Relaxed structures from a DFT study of an O vacancy near the interface of amorphous SiO2 on amorphous InGaZnO4

They can include metastable forms and reference structures, such as a clean host or a free molecule. Learned potentials proposed many of the starting structures, and made any amorphous part.

A periodic cell (Ga20In20O149Si35Zn20, charge +2), relaxed in r2SCAN:
244
Lattice="11 0 0 0 11 0 0 0 26.3236" pbc="T T T"
O 4.304 7.337 0.02
Si 9.285 9.996 0.038
O 9.764 0.493 0.088
O 6.963 4.507 0.11
O 7.598 9.944 0.145
O 6.755 1.865 0.397
Zn 8.912 2.091 0.488
O 4.663 3.77 0.479
Zn 0.472 5.791 0.585
O 1.507 7.542 0.602
Ga 6.285 0.141 0.736
O 2.183 2.525 0.733
O 2.231 10.497 0.843
O 9.582 6.069 0.928
In 5.451 5.782 0.979
O 6.755 7.398 1.078
O 9.972 9.09 1.214
Zn 2.968 3.912 2.02
In 8.685 7.553 1.963
Ga 0.863 8.709 2.003
O 9.092 3.165 2.069
In 1.947 1.022 2.236
O 1.051 4.748 2.195
O 6.025 10.756 2.484
O 4.297 5.38 2.68
Ga 10.687 3.6 2.844
Zn 4.582 9.378 2.782
O 2.656 8.459 2.898
O 6.003 2.84 3.137
O 10.858 7.462 3.115
O 0.726 10.269 3.14
O 0.455 2.015 3.322
Zn 7.866 2.467 3.363
O 3.511 10.932 3.397
O 3.144 2.546 3.454
O 8.127 8.541 3.704
Ga 5.556 4.494 3.81
Zn 3.632 6.974 3.76
O 7.013 5.622 3.896
Zn 7.39 10.289 3.873
In 5.046 1.218 4.034
Zn 0.74 5.905 3.956
O 8.541 0.842 4.2
Ga 2.213 9.868 4.208
O 5.111 8.188 4.27
O 10.316 4.505 4.478
In 10.623 0.625 4.663
O 2.384 6.122 4.936
Zn 6.804 7.385 4.895
In 9.905 8.187 4.852
Ga 2.555 2.216 5.19
O 6.151 10.88 5.284
O 1.736 0.57 5.41
In 8.371 4.922 5.398
O 4.753 4.595 5.459
O 7.241 3.152 5.577
O 2.654 9.012 5.741
O 10.611 9.844 5.764
O 4.258 1.903 5.929
O 8.561 6.938 5.883
Zn 5.002 9.305 5.984
O 0.173 6.99 6.109
O 10.079 1.868 6.309
O 1.848 3.563 6.276
Zn 10.857 3.653 6.334
Ga 3.138 4.986 6.293
In 7.901 1.252 6.351
Ga 1.872 7.535 6.531
Ga 5.619 3.512 6.748
O 6.199 7.941 6.934
O 9.442 4.763 7.296
In 1.994 10.495 7.276
O 3 6.396 7.447
O 8.187 10.492 7.413
Ga 9.993 6.614 7.529
O 6.13 1.831 7.634
Zn 10.048 9.83 7.638
O 4.245 10.154 7.59
Ga 4.503 0.974 7.678
O 6.588 4.914 7.665
O 3.988 3.911 7.906
Ga 7.512 8.837 7.855
O 2.744 1.27 8.214
O 1.552 8.623 8.191
Zn 10.346 1.665 8.344
O 9.208 8.129 8.286
Zn 5.672 6.612 8.364
O 0.309 0.006 8.474
O 8.479 2.222 8.472
Ga 2.383 3.037 8.463
Ga 7.961 4.034 8.603
O 0.549 3.248 8.757
O 0.352 6.158 8.794
Ga 6.815 1.478 9.432
In 2.283 6.962 9.404
O 4.351 7.636 9.486
O 6.841 9.129 9.564
O 5.033 0.723 9.719
Ga 10.779 4.67 9.676
In 4.757 9.62 9.738
Zn 4.826 4.114 9.828
O 6.613 3.317 9.936
O 8.943 4.894 9.943
Zn 0.93 9.657 9.979
O 3.124 3.045 10.257
O 6.305 6.144 10.414
O 3.492 5.566 10.586
In 8.379 9.642 10.834
O 2.842 10.135 10.753
O 7.683 0.726 10.889
O 10.327 10.334 10.876
In 3.162 1.139 10.991
O 1.393 8.017 11.091
Ga 7.941 5.882 11.21
O 0.549 4.989 11.334
Ga 4.791 6.753 11.293
O 9.786 2.535 11.43
Zn 2.374 4.28 11.54
O 8.995 7.329 11.647
Ga 10.59 0.911 11.82
In 7.752 2.732 11.781
O 1.285 1.616 11.988
O 4.77 8.519 12.025
In 0.136 6.936 12.337
O 5.734 2.546 12.386
Zn 10.601 3.845 12.613
O 7.619 4.695 12.593
In 2.7 8.95 12.703
O 7.572 9.499 12.753
O 3.62 1.145 13.087
O 4.59 5.751 13.071
O 9.943 0.09 13.427
O 2.19 6.89 13.393
Zn 7.921 0.269 13.542
O 2.478 4.189 13.482
Zn 8.526 7.961 13.511
Ga 5.784 9.221 13.483
Si 5.132 1.56 13.56
O 10.218 5.523 13.624
O 5.95 0.153 13.665
O 10.41 8.418 13.735
O 1.389 10.177 13.775
In 5.972 4.248 13.89
Si 3.135 5.657 13.871
In 1.907 2.046 13.999
O 8.226 2.143 14.002
O 10.872 2.728 14.177
Si 10.851 9.92 14.158
O 6.707 7.814 14.411
O 4.121 9.199 14.494
O 5.133 2.545 14.821
Si 9.462 2.586 14.969
Si 9.76 5.484 15.162
O 6.358 5.352 15.535
O 3.453 5.704 15.471
O 8.688 6.673 15.47
O 9.104 4.064 15.567
Si 7.036 6.772 15.621
O 10.413 10.105 15.741
O 2.024 1.994 16.011
Si 4.09 9.68 16.044
O 0.09 5.703 16.07
O 9.683 1.625 16.262
O 5.385 10.62 16.284
O 2.766 10.494 16.456
O 7.911 10.761 16.524
Si 9.501 0.068 16.65
O 4.456 3.761 17.026
Si 3.671 5.145 16.96
Si 2.487 0.952 17.109
O 6.68 7.437 17.061
O 4.232 8.468 17.103
Si 6.52 0.178 17.254
O 6.355 1.79 17.46
Si 0.692 5.545 17.52
O 2.169 4.934 17.6
Si 4.966 2.52 17.87
Si 5.282 7.516 17.866
O 3.803 1.416 17.964
O 4.49 6.112 17.98
O 9.889 10.886 18.216
O 1.381 0.759 18.292
O 0.636 6.987 18.256
O 10.684 4.537 18.406
O 6.424 10.528 18.741
Si 0.036 0.576 19.095
O 5.232 3.119 19.409
O 5.704 8.058 19.352
O 10.467 2.081 19.526
Si 10.139 3.589 19.501
Si 1.236 7.289 19.707
O 2.674 8.015 19.706
Si 5.859 9.587 19.909
O 1.464 5.783 20.352
O 4.342 9.958 20.4
O 0.212 10.825 20.491
O 2.814 3.419 20.638
O 0.23 8.172 20.596
Si 4.457 3.505 20.718
O 9.222 4.128 20.655
Si 3.336 8.839 20.953
O 4.215 5.266 21.053
Si 2.479 4.912 21.189
O 6.746 9.75 21.237
Si 0.573 9.554 21.406
O 2.15 9.556 21.765
O 4.021 7.71 21.924
O 5.092 2.979 22.06
O 6.441 6.545 22.111
Si 4.859 6.387 22.229
Si 8.91 3.873 22.279
O 7.669 2.863 22.414
O 2.095 5.021 22.719
O 8.732 7.918 22.735
O 10.768 9.591 22.772
Si 6.754 10.262 22.79
O 6.099 0.751 22.94
O 10.309 3.401 22.912
O 8.558 5.305 22.939
Si 6.247 2.344 23.035
Si 7.735 6.715 23.105
O 8.327 10.49 23.143
Si 9.345 9.273 23.428
O 4.458 5.635 23.604
O 6.083 9.157 23.738
Si 2.971 5.109 24.096
O 5.96 2.936 24.498
Si 10.608 3.432 24.545
O 2.962 3.648 24.742
O 7.378 6.739 24.681
O 0.747 2.329 24.826
O 2.372 6.323 24.951
O 9.559 9.104 25.009
O 3.013 0.926 25.087
O 10.933 4.919 25.13
O 2.831 9.081 25.114
O 9.127 3.173 25.195
Si 2.251 2.338 25.451
In 8.7 5.269 25.631
In 6.179 8.428 25.652
Si 2.755 7.627 25.863
Si 3.203 10.494 25.888
Si 6.016 3.21 26.114
O 4.825 10.311 26.246

A periodic cell (Ga20In20O149Si35Zn20, charge +2), relaxed in r2SCAN:
244
Lattice="11 0 0 0 11 0 0 0 26.3236" pbc="T T T"
Si 9.082 10.018 0.045
O 6.699 4.498 0.08
O 9.466 0.534 0.247
O 6.523 1.845 0.34
O 4.41 3.695 0.472
O 1.568 7.413 0.581
Ga 6.142 0.093 0.683
Zn 8.652 2.11 0.711
O 1.967 2.327 0.788
In 5.167 5.759 0.877
O 2.043 10.263 0.866
O 9.388 6.088 0.989
O 6.333 7.495 1.113
O 9.632 9.061 1.224
Zn 0.25 6.13 1.367
In 8.282 7.63 1.828
Zn 2.916 3.784 2.005
Ga 1.293 8.71 1.982
O 9.017 3.214 2.218
In 1.926 0.899 2.302
O 1.043 4.631 2.327
O 6.117 10.714 2.459
O 4.293 5.315 2.697
Zn 4.78 9.28 2.789
Ga 10.677 3.483 2.943
O 2.94 8.4 2.884
O 0.215 7.37 3.014
O 6.02 2.788 3.138
O 0.855 10.123 3.209
O 0.395 1.867 3.338
O 3.595 10.879 3.324
O 3.108 2.468 3.469
Zn 7.875 2.441 3.565
O 8.17 8.478 3.708
Ga 5.608 4.464 3.774
Zn 3.796 6.911 3.847
O 7.062 5.588 3.93
Zn 7.471 10.253 3.89
In 5.092 1.16 4.035
Zn 0.842 5.758 4.185
O 8.605 0.778 4.277
O 5.247 8.138 4.341
Ga 2.378 9.835 4.261
O 10.381 4.407 4.571
In 10.05 8.092 4.649
In 10.677 0.524 4.748
O 2.542 6.063 4.996
Zn 6.921 7.345 4.985
Ga 2.614 2.163 5.235
O 6.205 10.828 5.283
O 1.825 0.485 5.431
O 4.833 4.502 5.446
In 8.425 4.88 5.421
O 7.345 3.072 5.561
O 10.649 9.703 5.722
O 8.729 6.9 5.824
O 2.812 8.944 5.755
O 4.314 1.831 5.934
O 0.301 6.917 6.01
Zn 5.107 9.266 6.039
O 1.919 3.519 6.32
In 7.984 1.185 6.414
O 10.165 1.77 6.383
Ga 3.266 4.924 6.357
Zn 10.909 3.563 6.458
Ga 1.991 7.466 6.528
Ga 5.713 3.465 6.745
O 6.321 7.905 6.986
O 9.496 4.729 7.306
In 2.103 10.428 7.319
Ga 10.082 6.581 7.441
O 3.144 6.364 7.481
O 8.299 10.442 7.464
O 6.2 1.797 7.631
O 6.675 4.888 7.615
Zn 10.159 9.707 7.604
O 4.325 10.129 7.633
Ga 4.562 0.954 7.713
O 4.071 3.849 7.904
Ga 7.615 8.801 7.937
O 1.587 8.552 8.124
O 2.789 1.242 8.223
O 9.301 8.045 8.28
Zn 10.383 1.572 8.431
Zn 5.711 6.597 8.383
O 8.535 2.211 8.497
Ga 2.418 3.012 8.451
O 0.376 10.921 8.475
Ga 8.021 4.033 8.62
O 0.461 6.092 8.693
O 0.573 3.209 8.752
In 2.333 6.962 9.405
Ga 6.858 1.501 9.452
O 4.395 7.658 9.5
O 6.928 9.135 9.626
O 5.075 0.741 9.727
Ga 10.826 4.676 9.65
In 4.84 9.627 9.807
O 6.659 3.339 9.928
Zn 4.863 4.106 9.852
O 8.998 4.93 9.933
Zn 0.948 9.692 10.025
O 3.144 3.061 10.24
O 6.353 6.157 10.395
O 3.552 5.57 10.578
O 2.874 10.154 10.747
O 7.703 0.761 10.908
In 8.421 9.72 10.925
O 10.363 10.421 10.901
In 3.173 1.159 10.984
O 1.414 8.043 11.051
Ga 7.992 5.911 11.203
O 0.583 5.037 11.306
Ga 4.843 6.774 11.291
O 9.813 2.581 11.433
Zn 2.398 4.308 11.523
O 9.03 7.366 11.662
In 7.786 2.739 11.822
Ga 10.625 0.976 11.88
O 1.32 1.684 11.984
O 4.839 8.572 11.988
In 0.175 6.987 12.339
O 5.752 2.604 12.361
Zn 10.617 3.915 12.599
O 7.667 4.725 12.586
In 2.75 8.999 12.696
O 7.651 9.563 12.851
O 3.646 1.175 13.059
O 4.63 5.804 13.058
O 2.239 6.949 13.355
O 9.979 0.143 13.469
Si 5.149 1.61 13.532
O 2.512 4.251 13.458
Zn 8.569 7.969 13.537
Ga 5.83 9.271 13.471
O 5.989 0.219 13.64
O 10.307 5.576 13.647
O 10.458 8.467 13.736
O 1.425 10.226 13.738
Zn 7.962 0.3 13.75
In 5.998 4.29 13.881
Si 3.173 5.714 13.86
In 1.96 2.132 13.99
O 8.262 2.204 14.043
O 10.905 2.785 14.144
Si 10.903 9.964 14.171
O 6.672 7.779 14.319
O 4.151 9.297 14.432
O 5.108 2.604 14.783
Si 9.522 2.657 14.982
Si 9.807 5.556 15.175
O 8.697 6.737 15.389
O 6.413 5.353 15.535
O 3.472 5.766 15.454
O 9.167 4.132 15.579
Si 7.039 6.797 15.566
O 10.495 10.152 15.761
O 2.03 2.096 15.991
Si 4.112 9.773 15.99
O 0.077 5.822 16.142
O 5.451 10.649 16.241
O 9.789 1.693 16.262
O 2.792 10.599 16.382
O 7.982 10.878 16.399
Si 9.579 0.138 16.646
O 4.439 3.842 17.02
Si 3.675 5.235 16.966
O 6.696 7.518 16.968
O 4.223 8.527 16.996
Si 2.512 1.044 17.074
Si 6.587 0.297 17.159
O 6.381 1.902 17.295
O 2.176 5.062 17.609
Si 0.697 5.656 17.59
Si 5.001 2.591 17.831
Si 5.304 7.628 17.783
O 3.854 1.463 17.882
O 4.521 6.226 17.933
O 9.923 10.961 18.223
O 1.391 0.877 18.251
O 0.604 7.066 18.351
O 10.711 4.651 18.501
O 6.587 10.713 18.669
Si 0.06 0.705 19.087
O 5.771 8.275 19.197
O 5.31 3.081 19.355
O 10.421 2.188 19.498
O 2.61 8.317 19.519
Si 10.137 3.699 19.573
Si 1.236 7.5 19.753
Si 5.879 9.797 19.783
O 4.337 10.252 20.103
O 0.299 0.06 20.527
O 3.067 4.106 20.527
O 0.195 8.444 20.538
Si 4.695 3.906 20.571
O 5.349 5.418 20.587
O 9.227 4.227 20.744
O 1.531 6.194 20.666
Si 3.394 9.094 20.714
O 6.681 9.896 21.173
O 4.378 8.024 21.431
Si 0.633 9.748 21.401
Si 2.439 5.199 21.546
Si 4.967 6.55 21.701
O 2.236 9.675 21.699
O 4.926 3.103 21.958
Si 8.762 3.924 22.313
O 7.434 3.065 22.389
O 3.662 5.854 22.411
O 6.333 6.711 22.538
O 1.457 4.595 22.671
Si 6.695 10.386 22.73
O 8.761 7.99 22.809
O 10.789 9.75 22.756
O 6.025 0.866 22.883
Si 6.016 2.467 22.946
O 9.976 3.102 22.982
O 8.566 5.356 23.082
O 8.284 10.578 23.07
Si 7.763 6.81 23.248
Si 9.352 9.415 23.398
O 6.002 9.32 23.701
Si 1.612 4.769 24.27
O 5.704 2.984 24.452
Si 10.38 3.102 24.554
O 2.062 6.259 24.665
O 2.489 3.514 24.819
O 0.433 1.946 24.914
O 0.098 4.562 24.884
O 7.489 6.871 24.855
O 2.665 8.967 25.028
O 9.578 9.309 24.983
O 2.799 0.759 25.145
O 9.021 3.231 25.42
Si 1.958 2.119 25.51
In 5.972 8.426 25.52
Si 2.601 7.444 25.626
In 8.504 5.228 25.738
O 4.18 7.104 25.922
Si 3.023 10.318 25.889
Si 5.761 3.177 26.064
O 7.391 9.911 26.309
O 4.63 10.186 26.312

A periodic cell (Ga20In20O149Si35Zn20, charge +1, net moment 1 μB), relaxed in r2SCAN:
244
Lattice="11 0 0 0 11 0 0 0 26.3236" pbc="T T T"
Si 9.293 9.993 0.027
O 9.769 0.488 0.127
O 6.96 4.511 0.076
O 7.604 9.936 0.129
O 6.76 1.864 0.397
Zn 8.916 2.093 0.499
O 4.673 3.756 0.487
Zn 0.45 5.781 0.563
O 1.504 7.53 0.581
Ga 6.295 0.136 0.722
O 2.187 2.525 0.731
O 2.213 10.492 0.832
In 5.443 5.779 0.94
O 9.553 6.067 0.884
O 6.712 7.423 1.085
O 9.972 9.074 1.201
In 8.661 7.546 1.926
Zn 2.981 3.906 2.001
Ga 0.864 8.703 1.976
O 9.091 3.164 2.088
In 1.946 1.018 2.223
O 1.05 4.747 2.184
O 6.038 10.756 2.475
O 4.304 5.381 2.664
Ga 10.694 3.598 2.841
Zn 4.599 9.371 2.759
O 2.67 8.453 2.877
O 6.006 2.836 3.14
O 10.873 7.452 3.096
O 0.73 10.255 3.134
O 0.461 2.01 3.317
O 3.148 2.543 3.446
Zn 7.868 2.466 3.376
O 3.518 10.926 3.377
Zn 3.643 6.972 3.745
O 8.135 8.536 3.68
Ga 5.559 4.496 3.792
O 7.018 5.62 3.889
Zn 0.758 5.901 3.935
Zn 7.399 10.285 3.862
In 5.05 1.21 4.024
O 8.548 0.835 4.203
Ga 2.226 9.855 4.186
O 5.119 8.19 4.267
O 10.331 4.505 4.476
In 10.632 0.619 4.656
In 9.916 8.182 4.823
O 2.396 6.122 4.927
Zn 6.815 7.388 4.882
Ga 2.56 2.213 5.181
O 6.16 10.876 5.276
O 1.743 0.565 5.399
O 4.76 4.591 5.447
In 8.382 4.924 5.383
O 7.256 3.152 5.571
O 2.658 9.011 5.728
O 10.597 9.839 5.754
O 4.262 1.897 5.919
O 8.569 6.941 5.864
Zn 5.014 9.306 5.981
O 0.18 6.994 6.095
In 7.913 1.252 6.348
O 10.093 1.864 6.304
O 1.857 3.563 6.269
Zn 10.864 3.653 6.33
Ga 3.148 4.987 6.286
Ga 1.878 7.533 6.523
Ga 5.63 3.516 6.739
O 6.211 7.948 6.94
O 9.448 4.768 7.284
In 2.001 10.494 7.266
O 3.009 6.397 7.441
O 8.19 10.501 7.429
Ga 10 6.617 7.513
O 6.135 1.833 7.62
Zn 10.053 9.825 7.632
O 4.248 10.155 7.585
Ga 4.505 0.976 7.673
O 6.594 4.921 7.653
O 3.996 3.911 7.896
Ga 7.518 8.844 7.87
O 2.743 1.275 8.199
O 1.556 8.624 8.179
Zn 10.351 1.665 8.345
O 9.214 8.126 8.274
Zn 5.679 6.619 8.367
O 0.314 0.004 8.466
O 8.486 2.234 8.457
Ga 2.387 3.042 8.454
Ga 7.965 4.044 8.598
O 0.552 3.254 8.748
O 0.364 6.158 8.775
Ga 6.818 1.488 9.416
In 2.287 6.972 9.401
O 4.353 7.646 9.484
O 6.85 9.13 9.58
O 5.031 0.733 9.704
Ga 10.784 4.68 9.668
In 4.764 9.628 9.747
Zn 4.83 4.117 9.828
O 6.618 3.325 9.923
O 8.948 4.918 9.926
Zn 0.929 9.673 9.985
O 3.123 3.053 10.248
O 6.306 6.152 10.408
O 3.496 5.573 10.577
O 2.845 10.146 10.751
O 7.679 0.731 10.862
In 8.377 9.662 10.867
O 10.327 10.358 10.877
In 3.159 1.151 10.993
O 1.393 8.03 11.083
Ga 7.946 5.892 11.206
O 0.55 5.005 11.325
Ga 4.793 6.759 11.296
O 9.784 2.548 11.42
Zn 2.373 4.29 11.535
O 8.99 7.344 11.653
Ga 10.591 0.928 11.836
In 7.748 2.715 11.787
O 1.287 1.63 11.984
O 4.78 8.533 12.019
In 0.144 6.956 12.347
O 5.723 2.553 12.363
Zn 10.58 3.876 12.605
O 7.625 4.691 12.575
In 2.707 8.967 12.713
O 7.589 9.515 12.79
O 3.618 1.154 13.081
O 4.597 5.76 13.061
O 9.947 0.103 13.437
O 2.204 6.903 13.379
Si 5.13 1.573 13.546
O 2.483 4.202 13.471
Zn 8.534 7.957 13.536
Ga 5.786 9.231 13.493
Zn 7.928 0.262 13.643
O 10.226 5.55 13.623
O 5.95 0.167 13.652
O 10.419 8.438 13.739
O 1.392 10.195 13.774
In 5.984 4.259 13.889
Si 3.143 5.667 13.873
In 1.906 2.065 14.004
O 8.224 2.154 13.993
O 10.867 2.746 14.149
Si 10.858 9.937 14.179
O 6.693 7.815 14.409
O 4.117 9.224 14.486
O 5.137 2.561 14.802
Si 9.464 2.61 14.959
Si 9.778 5.504 15.173
O 8.691 6.698 15.45
O 9.091 4.088 15.529
O 6.375 5.354 15.528
O 3.466 5.712 15.464
Si 7.038 6.779 15.624
O 10.421 10.124 15.757
O 2.027 2.009 16.006
Si 4.09 9.702 16.044
O 0.097 5.703 16.08
O 9.702 1.643 16.232
O 5.405 10.617 16.269
O 2.774 10.522 16.454
O 7.926 10.792 16.502
Si 9.52 0.102 16.675
O 4.458 3.778 17.015
Si 3.643 5.15 16.966
Si 2.469 0.975 17.126
O 6.674 7.441 17.058
O 4.233 8.477 17.082
Si 6.531 0.195 17.244
O 6.345 1.801 17.431
O 2.155 4.929 17.587
Si 0.649 5.517 17.57
Si 4.966 2.538 17.866
Si 5.271 7.525 17.861
O 3.801 1.436 17.96
O 4.476 6.126 17.974
O 0.683 7.02 18.209
O 9.884 10.959 18.237
O 1.361 0.777 18.287
O 10.679 4.595 18.472
O 6.439 10.54 18.727
Si 0.007 0.72 19.13
Si 9.679 3.555 19.216
O 5.698 8.079 19.339
O 5.252 3.133 19.397
O 10.497 2.193 19.552
Si 1.258 7.347 19.657
O 2.69 8.1 19.659
Si 5.872 9.604 19.901
O 1.527 5.877 20.345
O 4.369 9.995 20.412
O 0.244 8.236 20.535
O 0.212 10.898 20.498
O 2.834 3.427 20.593
Si 4.47 3.528 20.702
O 9.2 4.189 20.662
Si 3.339 8.878 20.934
O 4.223 5.275 21.035
Si 2.46 4.907 21.144
O 6.772 9.75 21.224
Si 0.576 9.606 21.365
O 2.154 9.591 21.749
O 4.022 7.727 21.892
O 5.103 2.999 22.047
O 6.438 6.55 22.108
Si 8.934 3.894 22.222
Si 4.85 6.397 22.198
O 7.688 2.878 22.442
O 2.09 4.973 22.684
O 8.731 7.914 22.739
O 10.77 9.589 22.739
Si 6.758 10.276 22.774
O 6.107 0.765 22.91
O 10.303 3.405 22.926
Si 6.263 2.36 23.013
O 8.548 5.291 23.016
Si 7.73 6.71 23.102
O 8.327 10.487 23.15
Si 9.356 9.275 23.407
O 4.44 5.651 23.58
O 6.059 9.19 23.726
Si 2.953 5.114 24.055
O 5.939 2.915 24.492
Si 10.607 3.419 24.536
O 7.354 6.771 24.68
O 0.753 2.32 24.829
O 2.957 3.673 24.757
O 2.343 6.343 24.891
O 9.587 9.121 24.993
O 3.025 0.935 25.096
O 10.943 4.905 25.131
O 2.825 9.089 25.104
O 9.143 3.158 25.224
Si 2.255 2.349 25.445
In 8.698 5.259 25.559
In 6.168 8.428 25.621
Si 2.741 7.621 25.825
Si 3.199 10.496 25.883
Si 6.019 3.203 26.097
O 4.288 7.319 26.302
O 4.816 10.303 26.264

A periodic cell (Ga20In20O149Si35Zn20, charge +2), relaxed in HSE06:
244
Lattice="11 0 0 0 11 0 0 0 26.3236" pbc="T T T"
Si 9.052 10.039 0.013
O 6.677 4.501 0.076
O 9.427 0.554 0.191
O 6.491 1.854 0.343
O 4.395 3.713 0.463
O 1.571 7.418 0.583
Ga 6.116 0.098 0.668
Zn 8.639 2.136 0.677
O 1.96 2.31 0.782
In 5.154 5.762 0.871
O 2.058 10.262 0.869
O 9.37 6.116 0.984
O 6.362 7.465 1.056
O 9.595 9.104 1.204
Zn 0.235 6.141 1.363
In 8.277 7.67 1.8
Zn 2.903 3.776 2.002
Ga 1.322 8.712 1.987
O 9.015 3.197 2.217
In 1.916 0.895 2.301
O 1.022 4.631 2.319
O 6.098 10.712 2.443
O 4.307 5.319 2.695
Zn 4.765 9.301 2.83
Ga 10.672 3.476 2.939
O 2.945 8.407 2.901
O 0.217 7.381 3.011
O 6.003 2.778 3.171
O 0.861 10.126 3.195
O 0.377 1.853 3.325
O 3.577 10.892 3.348
O 3.077 2.464 3.468
Zn 7.864 2.445 3.564
O 8.169 8.481 3.686
Ga 5.594 4.458 3.79
Zn 3.788 6.909 3.854
Zn 7.465 10.263 3.88
In 5.079 1.155 4.047
O 7.05 5.564 3.958
Zn 0.839 5.76 4.177
O 8.59 0.788 4.293
Ga 2.355 9.85 4.278
O 5.243 8.131 4.353
O 10.377 4.402 4.564
In 10.04 8.087 4.632
In 10.66 0.536 4.744
O 2.534 6.061 5.002
Zn 6.923 7.339 4.971
Ga 2.599 2.153 5.234
O 6.188 10.823 5.266
O 1.799 0.482 5.439
In 8.438 4.881 5.411
O 4.814 4.489 5.459
O 7.349 3.09 5.58
O 10.616 9.709 5.679
O 8.732 6.896 5.796
O 2.786 8.949 5.761
O 4.292 1.813 5.925
O 0.293 6.934 6.007
Zn 5.115 9.266 6.048
O 1.911 3.514 6.309
In 7.985 1.21 6.419
O 10.159 1.774 6.381
Ga 3.245 4.916 6.362
Zn 10.904 3.568 6.459
Ga 1.98 7.468 6.535
Ga 5.715 3.484 6.757
O 6.336 7.92 7.002
O 9.489 4.747 7.3
In 2.096 10.428 7.326
Ga 10.08 6.591 7.434
O 3.106 6.349 7.488
O 8.293 10.464 7.451
O 6.18 1.808 7.623
O 6.66 4.891 7.642
Zn 10.15 9.722 7.564
O 4.316 10.135 7.633
Ga 4.546 0.959 7.698
O 4.05 3.837 7.907
Ga 7.62 8.831 7.941
O 1.599 8.558 8.135
O 2.778 1.238 8.205
O 9.297 8.06 8.249
Zn 10.378 1.575 8.428
Zn 5.747 6.62 8.408
O 8.519 2.22 8.487
Ga 2.409 2.997 8.462
O 0.365 10.912 8.47
Ga 8.016 4.035 8.621
O 0.569 3.22 8.748
O 0.45 6.111 8.701
Ga 6.828 1.523 9.443
In 2.336 6.971 9.407
O 4.395 7.667 9.508
Ga 10.828 4.69 9.646
O 6.929 9.172 9.626
O 5.06 0.741 9.719
Zn 4.843 4.089 9.841
In 4.827 9.634 9.792
O 6.65 3.347 9.932
O 9 4.911 9.935
Zn 0.934 9.684 10.037
O 3.128 3.04 10.25
O 6.374 6.193 10.408
O 3.565 5.572 10.57
O 2.882 10.157 10.765
O 7.686 0.79 10.884
In 8.398 9.788 10.924
O 10.348 10.435 10.908
In 3.181 1.153 11.021
O 1.417 8.03 11.061
Ga 8.005 5.897 11.207
O 0.58 5.029 11.306
Ga 4.85 6.775 11.291
O 9.818 2.555 11.466
Zn 2.402 4.322 11.518
O 9.056 7.324 11.681
In 7.796 2.728 11.824
Ga 10.642 0.963 11.923
O 1.336 1.658 12.023
O 4.834 8.56 12.004
In 0.176 6.976 12.347
O 5.777 2.596 12.369
Zn 10.62 3.905 12.61
O 7.67 4.704 12.578
In 2.757 8.977 12.702
O 7.65 9.568 12.837
O 3.666 1.204 13.078
O 4.64 5.791 13.057
O 2.257 6.936 13.352
O 9.993 0.113 13.493
Si 5.176 1.615 13.543
O 2.529 4.249 13.454
Zn 8.575 7.97 13.521
Ga 5.836 9.267 13.474
O 6 0.217 13.653
O 10.333 5.559 13.666
O 10.462 8.445 13.748
O 1.433 10.175 13.749
Zn 7.972 0.283 13.803
In 6.017 4.294 13.878
Si 3.19 5.707 13.862
In 1.984 2.159 14.006
O 8.294 2.188 14.051
O 10.925 2.773 14.155
Si 10.915 9.933 14.189
O 6.706 7.8 14.342
O 4.168 9.302 14.439
O 5.152 2.615 14.784
Si 9.546 2.641 14.992
Si 9.825 5.54 15.189
O 8.715 6.717 15.397
O 6.424 5.365 15.517
O 3.48 5.751 15.454
O 9.192 4.114 15.592
Si 7.065 6.797 15.572
O 10.497 10.124 15.775
O 2.055 2.071 15.994
Si 4.134 9.767 15.997
O 0.085 5.815 16.162
O 9.813 1.671 16.265
O 5.466 10.649 16.254
O 2.814 10.583 16.402
O 7.993 10.883 16.411
Si 9.593 0.121 16.655
O 4.441 3.837 17.031
Si 3.686 5.234 16.968
O 6.726 7.5 16.983
O 4.257 8.514 16.987
Si 2.528 1.029 17.084
Si 6.596 0.298 17.174
O 6.385 1.899 17.313
O 2.189 5.078 17.615
Si 0.704 5.65 17.606
Si 5.005 2.588 17.841
Si 5.329 7.618 17.782
O 3.862 1.461 17.893
O 4.54 6.222 17.925
O 9.941 10.941 18.227
O 1.403 0.864 18.254
O 0.59 7.051 18.375
O 10.733 4.63 18.511
O 6.597 10.71 18.678
Si 0.075 0.689 19.088
O 5.786 8.274 19.193
O 5.311 3.078 19.362
O 10.431 2.168 19.488
O 2.591 8.33 19.511
Si 10.136 3.674 19.56
Si 1.232 7.499 19.767
Si 5.881 9.792 19.782
O 4.337 10.242 20.093
O 0.314 0.051 20.528
O 3.074 4.106 20.534
Si 4.697 3.901 20.577
O 5.353 5.409 20.584
O 0.195 8.437 20.558
O 9.205 4.188 20.713
O 1.555 6.204 20.679
Si 3.39 9.091 20.702
O 6.672 9.901 21.172
O 4.368 8.011 21.405
Si 0.641 9.744 21.408
Si 2.455 5.202 21.551
Si 4.973 6.549 21.686
O 2.243 9.67 21.699
O 4.931 3.094 21.957
Si 8.754 3.922 22.29
O 7.433 3.058 22.401
O 3.682 5.85 22.412
O 6.341 6.734 22.505
O 1.477 4.598 22.673
Si 6.696 10.387 22.725
O 8.77 7.997 22.786
O 10.793 9.759 22.76
O 6.026 0.863 22.893
Si 6.015 2.462 22.949
O 9.973 3.122 22.971
O 8.566 5.369 23.012
O 8.285 10.578 23.048
Si 7.773 6.811 23.208
Si 9.35 9.418 23.381
O 6.009 9.319 23.694
Si 1.622 4.771 24.269
O 5.693 2.983 24.45
Si 10.375 3.139 24.541
O 2.081 6.254 24.673
O 2.479 3.508 24.823
O 7.494 6.859 24.812
O 0.408 1.973 24.916
O 0.106 4.585 24.868
O 2.65 8.967 25.025
O 9.551 9.31 24.966
O 2.758 0.753 25.13
O 9.021 3.288 25.409
Si 1.935 2.117 25.505
In 5.973 8.425 25.499
Si 2.6 7.449 25.628
In 8.468 5.256 25.754
O 4.176 7.121 25.934
Si 3.011 10.321 25.876
Si 5.741 3.183 26.059
O 7.364 9.923 26.288
O 4.617 10.201 26.278
